Relaxed structures: P21/c ZrO2(111) on Fm-3m RbF(100)

2 cells of ZrO2(111) on 6 of RbF(100), with [10-1] along [011]; the film is strained by −0.7% and −4.9% in the plane and +3.0% along its normal. The learned potential PET-MAD placed the film on the substrate, for up to three pairs of terminations. DFT then relaxed up to 6 Å on each side of the interface, with the rest of the substrate held and the rest of the film rigid, and the same atoms of each slab alone.

The interface (42 F, 112 O, 42 Rb and 56 Zr atoms), relaxed in r2SCAN+rVV10:
252
Lattice="7.9028 0 0 0 11.8542 0 0 0 53.76" pbc="T T F"
Rb 0 0.001 7.29
Rb 3.951 0.001 7.29
F 1.975 1.975 7.343
F 5.927 1.975 7.343
Rb 0 3.952 7.29
Rb 3.951 3.952 7.29
F 1.975 5.927 7.343
F 5.927 5.927 7.343
Rb 0 7.904 7.29
Rb 3.951 7.904 7.29
F 1.975 9.878 7.343
F 5.927 9.878 7.343
F 0.001 0.005 10.065
F 3.952 0.005 10.065
Rb 1.985 1.984 10.095
Rb 5.937 1.984 10.095
F 0.001 3.956 10.065
F 3.952 3.956 10.065
Rb 1.985 5.936 10.095
Rb 5.937 5.936 10.095
F 0.001 7.907 10.065
F 3.952 7.907 10.065
Rb 1.985 9.887 10.095
Rb 5.937 9.887 10.095
Rb 0 0 12.89
Rb 3.951 0 12.89
F 1.976 1.976 12.89
F 5.927 1.976 12.89
Rb 0 3.951 12.89
Rb 3.951 3.951 12.89
F 1.976 5.927 12.89
F 5.927 5.927 12.89
Rb 0 7.903 12.89
Rb 3.951 7.903 12.89
F 1.976 9.879 12.89
F 5.927 9.879 12.89
F 0 0 15.684
F 3.951 0 15.684
Rb 1.976 1.976 15.684
Rb 5.927 1.976 15.684
F 0 3.951 15.684
F 3.951 3.951 15.684
Rb 1.976 5.927 15.684
Rb 5.927 5.927 15.684
F 0 7.903 15.684
F 3.951 7.903 15.684
Rb 1.976 9.879 15.684
Rb 5.927 9.879 15.684
Rb 0 0 18.478
Rb 3.951 0 18.478
F 1.976 1.976 18.478
F 5.927 1.976 18.478
Rb 0 3.951 18.478
Rb 3.951 3.951 18.478
F 1.976 5.927 18.478
F 5.927 5.927 18.478
Rb 0 7.903 18.478
Rb 3.951 7.903 18.478
F 1.976 9.879 18.478
F 5.927 9.879 18.478
F 7.898 0.035 21.228
Rb 1.973 5.953 21.185
Rb 5.941 9.888 21.247
F 3.961 0.012 21.299
Rb 1.99 1.979 21.275
Rb 5.915 2.003 21.267
F 0.043 4.003 21.29
F 3.917 4.025 21.277
Rb 5.942 5.962 21.295
F 3.912 7.886 21.308
Rb 1.974 9.913 21.332
F 0.052 7.887 21.37
F 5.98 9.977 23.906
Rb 7.895 0.074 24.039
F 2.026 2.1 23.985
F 5.855 2.064 23.976
F 5.89 5.949 23.992
Rb 7.827 3.893 24.118
Rb 3.987 3.977 24.096
F 2.007 9.887 24.082
Rb 3.949 0.058 24.164
Rb 4.117 8.105 24.151
Rb 7.843 8.052 24.311
F 0.862 5.926 25.875
O 3.516 6.852 26.609
O 7.369 0.762 26.696
O 0.572 3.453 26.884
O 3.849 3.945 26.949
O 4.512 9.602 26.909
O 7.863 9.789 26.999
O 2.581 0.709 27.131
O 6.49 6.772 27.196
Zr 2.393 2.811 27.674
Zr 0.284 5.439 27.745
Zr 4.749 5.67 27.659
Zr 6.314 8.796 27.742
Zr 0.786 11.53 27.702
Zr 6.917 2.319 27.883
Zr 2.915 8.262 27.892
Zr 4.18 11.362 28.007
O 6.382 4.333 28.169
O 5.216 1.237 28.354
O 1.33 7.13 28.406
O 2.41 10.244 28.371
O 0.683 1.629 28.832
O 4.585 7.615 28.836
O 1.777 4.455 28.882
O 5.747 10.417 28.978
O 3.264 2.521 29.533
O 7.219 8.466 29.565
O 4.389 5.275 29.724
O 0.405 11.188 29.767
O 7.596 5.782 29.921
O 3.655 11.718 30.007
O 6.535 2.565 30.122
O 2.566 8.467 30.187
Zr 0.746 7.413 30.534
Zr 4.713 1.54 30.555
Zr 6.197 4.565 30.619
Zr 2.662 4.119 30.722
Zr 2.204 10.451 30.656
Zr 6.634 10.049 30.798
Zr 0.199 1.234 30.868
Zr 4.142 7.158 30.868
O 2.317 6.101 31.241
O 6.264 0.2 31.25
O 1.273 2.864 31.425
O 5.225 8.781 31.439
O 4.494 3.401 31.64
O 0.554 9.324 31.669
O 1.546 0.165 31.924
O 5.51 6.09 31.911
O 7.229 4.356 32.4
O 3.277 10.283 32.4
O 4.247 1.102 32.67
O 0.296 7.03 32.67
O 7.42 1.688 32.898
O 3.469 7.615 32.898
O 2.485 4.319 33.091
O 6.436 10.246 33.091
Zr 0.655 3.259 33.499
Zr 4.607 9.186 33.499
Zr 6.058 0.381 33.569
Zr 2.106 6.308 33.569
Zr 6.546 5.866 33.693
Zr 2.594 11.794 33.693
Zr 4.044 2.988 33.76
Zr 0.093 8.915 33.76
O 2.214 1.928 34.169
O 6.165 7.855 34.169
O 5.184 4.559 34.362
O 1.232 10.486 34.362
O 0.455 5.148 34.591
O 4.407 11.075 34.591
O 5.374 1.895 34.861
O 1.423 7.822 34.861
O 7.148 0.183 35.325
O 3.197 6.11 35.325
O 0.215 2.857 35.595
O 4.166 8.784 35.595
O 3.388 3.442 35.823
O 7.339 9.369 35.823
O 2.404 0.147 36.016
O 6.355 6.074 36.016
Zr 4.526 5.013 36.425
Zr 0.574 10.94 36.425
Zr 2.025 2.135 36.494
Zr 5.977 8.062 36.494
Zr 6.465 1.694 36.619
Zr 2.513 7.621 36.619
Zr 0.012 4.742 36.685
Zr 3.963 10.669 36.685
O 6.084 3.682 37.095
O 2.133 9.61 37.095
O 5.103 0.386 37.288
O 1.151 6.314 37.288
O 0.374 0.975 37.517
O 4.325 6.903 37.517
O 1.342 3.649 37.787
O 5.293 9.576 37.787
O 3.116 1.938 38.251
O 7.067 7.865 38.251
O 4.085 4.611 38.521
O 0.134 10.538 38.521
O 7.258 5.197 38.749
O 3.307 11.124 38.749
O 6.274 1.901 38.942
O 2.323 7.828 38.942
Zr 4.445 0.84 39.35
Zr 5.896 3.89 39.42
Zr 0.493 6.767 39.35
Zr 1.944 9.817 39.42
Zr 2.432 3.448 39.544
Zr 6.384 9.375 39.544
Zr 7.833 0.57 39.611
Zr 3.882 6.497 39.611
O 2.052 5.437 40.02
O 6.003 11.364 40.02
O 1.07 2.141 40.213
O 5.022 8.068 40.213
O 4.245 2.73 40.442
O 0.293 8.657 40.442
O 5.212 5.404 40.712
O 1.261 11.331 40.712
O 6.943 3.674 41.192
O 2.991 9.601 41.192
O 3.99 0.432 41.456
O 0.039 6.359 41.456
O 7.206 0.98 41.666
O 3.254 6.907 41.666
O 2.228 3.64 41.858
O 6.179 9.567 41.858
Zr 0.395 2.593 42.245
Zr 4.346 8.52 42.245
Zr 1.865 5.632 42.343
Zr 5.816 11.559 42.343
Zr 6.289 5.217 42.477
Zr 2.338 11.144 42.477
Zr 3.781 2.306 42.564
Zr 7.732 8.233 42.564
O 1.966 1.283 42.945
O 5.918 7.21 42.945
O 4.834 3.977 43.135
O 0.883 9.904 43.135
O 0.176 4.469 43.363
O 4.127 10.396 43.363
O 5.218 1.295 43.568
O 1.266 7.222 43.568
O 2.757 5.288 44.152
O 6.709 11.216 44.152
O 7.832 2.15 44.287
O 3.88 8.077 44.287
O 3.243 2.614 44.74
O 7.194 8.542 44.74
O 6.097 5.429 44.788
O 2.145 11.356 44.788
Zr 4.321 4.324 45.148
Zr 0.369 10.251 45.148
Zr 1.59 1.493 45.239
Zr 5.542 7.42 45.239
Zr 6.114 0.969 45.409
Zr 7.715 4.103 45.448
Zr 2.163 6.896 45.409
Zr 3.763 10.03 45.448
O 5.906 3.067 45.948
O 1.955 8.994 45.948
O 0.67 5.829 46.112
O 4.621 11.756 46.112
O 0.032 0.186 46.196
O 3.983 6.113 46.196
O 1.095 2.968 46.463
O 5.046 8.895 46.463

The strained slab of P21/c ZrO2(111) alone (112 O and 56 Zr atoms), relaxed in r2SCAN+rVV10:
168
Lattice="7.9028 0 0 0 11.8542 0 0 0 33.6" pbc="T T F"
O 7.394 0.858 6.899
O 3.444 6.786 6.898
O 0.564 3.646 7.166
O 4.516 9.574 7.165
O 3.889 3.916 7.263
O 7.843 9.842 7.263
O 2.582 0.771 7.412
O 6.534 6.698 7.412
Zr 2.383 2.858 7.948
Zr 4.727 5.658 7.904
Zr 6.335 8.785 7.947
Zr 0.776 11.584 7.904
Zr 6.893 2.341 8.114
Zr 2.942 8.268 8.113
Zr 0.225 5.437 8.204
Zr 4.177 11.365 8.203
O 5.245 1.226 8.616
O 6.355 4.338 8.572
O 1.295 7.151 8.616
O 2.405 10.265 8.572
O 0.656 1.68 9.067
O 4.608 7.608 9.066
O 1.794 4.477 9.197
O 5.747 10.406 9.196
O 3.265 2.528 9.798
O 7.217 8.455 9.797
O 4.364 5.29 9.992
O 0.413 11.217 9.992
O 7.62 5.781 10.225
O 3.67 11.707 10.225
O 6.525 2.554 10.405
O 2.573 8.481 10.405
Zr 4.712 1.527 10.796
Zr 0.761 7.454 10.796
Zr 6.16 4.547 10.88
Zr 2.209 10.474 10.88
Zr 2.675 4.127 11.012
Zr 6.627 10.055 11.012
Zr 0.194 1.243 11.108
Zr 4.145 7.17 11.108
O 6.266 0.193 11.498
O 2.314 6.12 11.498
O 1.277 2.862 11.681
O 5.229 8.789 11.681
O 4.508 3.408 11.901
O 0.556 9.335 11.901
O 1.555 0.172 12.159
O 5.506 6.099 12.16
O 7.23 4.362 12.644
O 3.278 10.289 12.644
O 4.248 1.108 12.914
O 0.297 7.035 12.914
O 7.421 1.694 13.142
O 3.47 7.621 13.142
O 2.486 4.325 13.335
O 6.437 10.252 13.335
Zr 0.656 3.264 13.743
Zr 4.608 9.191 13.743
Zr 6.059 0.387 13.813
Zr 2.107 6.314 13.813
Zr 6.547 5.872 13.937
Zr 2.595 11.799 13.937
Zr 4.045 2.994 14.004
Zr 0.094 8.921 14.004
O 2.215 1.934 14.414
O 6.166 7.861 14.414
O 5.185 4.565 14.606
O 1.233 10.492 14.606
O 0.456 5.154 14.835
O 4.407 11.081 14.835
O 5.375 1.901 15.106
O 1.424 7.828 15.106
O 7.149 0.189 15.569
O 3.197 6.116 15.569
O 0.216 2.863 15.839
O 4.167 8.79 15.839
O 3.389 3.448 16.067
O 7.34 9.375 16.067
O 2.405 0.152 16.261
O 6.356 6.08 16.261
Zr 2.026 2.141 16.738
Zr 4.527 5.019 16.669
Zr 5.978 8.068 16.738
Zr 0.575 10.946 16.669
Zr 6.466 1.7 16.863
Zr 0.013 4.748 16.929
Zr 2.514 7.627 16.863
Zr 3.964 10.675 16.929
O 6.085 3.688 17.339
O 2.134 9.615 17.339
O 5.104 0.392 17.532
O 1.152 6.319 17.532
O 0.375 0.981 17.761
O 4.326 6.908 17.761
O 1.343 3.655 18.031
O 5.294 9.582 18.031
O 3.116 1.943 18.495
O 7.068 7.871 18.495
O 4.086 4.617 18.765
O 0.135 10.544 18.765
O 7.259 5.202 18.993
O 3.308 11.13 18.993
O 6.275 1.907 19.186
O 2.324 7.834 19.186
Zr 4.446 0.846 19.595
Zr 0.494 6.773 19.595
Zr 5.897 3.896 19.664
Zr 1.945 9.823 19.664
Zr 2.433 3.454 19.788
Zr 6.385 9.381 19.788
Zr 7.834 0.575 19.855
Zr 3.883 6.502 19.855
O 2.053 5.443 20.265
O 6.004 11.37 20.265
O 1.071 2.147 20.457
O 5.023 8.074 20.457
O 4.245 2.736 20.686
O 0.294 8.663 20.686
O 5.213 5.409 20.957
O 1.262 11.336 20.957
O 6.944 3.68 21.436
O 2.992 9.607 21.436
O 3.991 0.437 21.7
O 0.04 6.364 21.7
O 7.206 0.986 21.91
O 3.255 6.913 21.91
O 2.228 3.646 22.103
O 6.18 9.573 22.103
Zr 0.396 2.599 22.489
Zr 4.347 8.526 22.489
Zr 1.865 5.638 22.587
Zr 5.817 11.565 22.587
Zr 6.29 5.223 22.721
Zr 2.339 11.15 22.721
Zr 3.782 2.312 22.808
Zr 7.733 8.239 22.808
O 1.967 1.288 23.189
O 5.919 7.215 23.189
O 4.835 3.982 23.379
O 0.884 9.91 23.379
O 0.177 4.475 23.608
O 4.128 10.402 23.608
O 5.219 1.301 23.812
O 1.267 7.228 23.812
O 2.758 5.294 24.396
O 6.709 11.221 24.396
O 7.833 2.155 24.531
O 3.881 8.083 24.531
O 3.244 2.62 24.984
O 6.098 5.434 25.032
O 7.195 8.547 24.984
O 2.146 11.361 25.032
Zr 4.322 4.33 25.392
Zr 0.37 10.257 25.392
Zr 1.591 1.499 25.484
Zr 5.543 7.426 25.484
Zr 6.115 0.975 25.653
Zr 7.715 4.109 25.692
Zr 2.164 6.902 25.653
Zr 3.764 10.036 25.692
O 5.907 3.073 26.192
O 1.956 9 26.192
O 0.033 0.192 26.44
O 0.671 5.835 26.356
O 3.984 6.119 26.44
O 4.622 11.762 26.356
O 1.095 2.974 26.707
O 5.047 8.901 26.707
